Relaxed surfaces of Th4NiC2N2 (I4/mmm)

Miller indices refer to the conventional cell with roughly a = 3.7 Å, c = 22.8 Å. A slab's termination, or an adsorbate's site, needn't be the most stable one. Unless it was free, the lattice is the bulk crystal's, which may come from another functional.

A (001) slab (2 C, 2 N, 1 Ni and 4 Th atoms), relaxed in r2SCAN:
9
Lattice="3.7178 0 0 0 3.7178 0 0 0 24.3433" pbc="T T F"
Th 0 0 7.91
N 1.859 1.859 8.019
C 0 0 10.203
Th 1.859 1.859 10.44
Ni 0 0 12.172
Th 1.859 1.859 13.903
C 0 0 14.14
N 1.859 1.859 16.324
Th 0 0 16.433
